Relaxed point defects in Ti19Zr2Al39 (Pmmm)

Each is one defect in a periodic cell, named by the atoms that it adds and removes. Nearby atoms may have rearranged, and its site needn't be the most stable one. Unless it was free, the lattice is the bulk crystal's, which may come from another functional.

One interstitial H atom (Al78HTi38Zr4, net moment 2.3 μB), relaxed in r2SCAN with the lattice free:
121
Lattice="3.966 3.9634 0 0 7.9269 0 0 -19.8172 61.0449" pbc="T T T"
Ti 0 2.007 -0.004
Ti 1.958 3.962 -0.003
Ti 0 5.917 -0.004
Ti 2.008 7.925 -0.003
Al 1.983 1.98 2.073
Al 1.983 5.944 2.073
Zr 0 -0.002 2.434
Zr 0 3.962 2.42
Al 0 1.98 4.429
Al 1.983 3.962 4.428
Al 0 5.943 4.429
Al 1.983 7.925 4.428
Ti 0 -0.002 6.321
Ti 0 3.962 6.321
Al 1.983 1.98 6.508
Al 1.983 5.944 6.508
Al 0 -1.984 8.377
Al 0 1.98 8.377
Ti 1.983 -0.002 8.576
Ti 1.984 3.962 8.576
Al 0 -0.002 10.458
Al 1.983 1.98 10.459
Al 0 3.962 10.458
Al 1.983 5.944 10.459
Ti 1.983 -0.002 12.341
Ti 1.983 3.962 12.341
Al 0 -1.983 12.54
Al 0 1.98 12.54
Al 0 -3.965 14.408
Al 0 -0.002 14.408
Ti 1.983 -1.983 14.608
Ti 1.983 1.98 14.608
Al 0 -1.983 16.489
Al 1.983 -0.002 16.49
Al 0 1.98 16.489
Al 1.983 3.962 16.49
Ti 1.983 -1.983 18.371
Ti 1.983 1.98 18.371
Al 0 -3.965 18.571
Al 0 -0.002 18.571
Al 1.983 -3.965 20.435
Al 1.983 -0.002 20.435
Ti 0 -5.947 20.638
Ti 0 -1.983 20.638
Al 0 -3.965 22.515
Al 1.983 -1.983 22.518
Al 0 -0.002 22.515
Al 1.983 1.98 22.518
Ti 0 -5.947 24.396
Ti 0 -1.983 24.396
Al 1.983 -3.965 24.594
Al 1.983 -0.002 24.594
Al 1.983 -5.947 26.463
Al 1.983 -1.983 26.463
Ti 0 -7.928 26.661
Ti 0 -3.965 26.661
Al 0 -5.947 28.538
Al 1.983 -3.965 28.536
Al 0 -1.983 28.538
Al 1.983 -0.002 28.536
Ti 0 -7.928 30.518
Al 1.983 -5.947 30.518
Ti 0 -3.965 30.518
Al 1.983 -1.983 30.518
Al 0 -9.91 32.498
Al 1.983 -7.928 32.5
Al 0 -5.947 32.498
Al 1.983 -3.965 32.5
Ti 0 -7.928 34.375
Ti 0 -3.965 34.375
Al 1.983 -5.947 34.573
Al 1.983 -1.983 34.573
Al 1.983 -7.928 36.441
Al 1.983 -3.965 36.441
Ti 0 -9.91 36.64
Ti 0 -5.947 36.64
Al 0 -11.892 38.52
Al 1.983 -9.91 38.518
Al 0 -7.928 38.52
Al 1.983 -5.947 38.518
Ti 0 -9.91 40.398
Ti 0 -5.947 40.398
Al 1.983 -7.928 40.6
Al 1.983 -3.965 40.6
Al 0 -11.892 42.465
Al 0 -7.928 42.465
Ti 1.983 -9.91 42.665
Ti 1.983 -5.947 42.665
Al 0 -13.873 44.546
Al 1.983 -11.892 44.546
Al 0 -9.91 44.546
Al 1.983 -7.928 44.546
Ti 1.983 -9.91 46.428
Ti 1.983 -5.947 46.428
Al 0 -11.892 46.628
Al 0 -7.928 46.628
Al 0 -13.873 48.495
Al 0 -9.91 48.495
Ti 1.984 -11.892 48.695
Ti 1.983 -7.928 48.695
Al 0 -15.855 50.577
Al 1.983 -13.874 50.577
Al 0 -11.892 50.578
Al 1.983 -9.91 50.577
Ti 1.984 -11.892 52.46
Ti 1.983 -7.928 52.46
Al 0 -13.874 52.659
Al 0 -9.91 52.659
Al 1.983 -13.874 54.528
Al 1.983 -9.91 54.528
Ti 0 -15.855 54.715
Ti 0 -11.892 54.715
Al 0 -17.837 56.607
Al 1.983 -15.855 56.607
Al 0 -13.874 56.607
Al 1.983 -11.892 56.607
Zr 0 -15.855 58.616
Zr 0 -11.892 58.608
Al 1.983 -13.874 58.96
Al 1.983 -9.91 58.96
H 0 -11.892 60.766
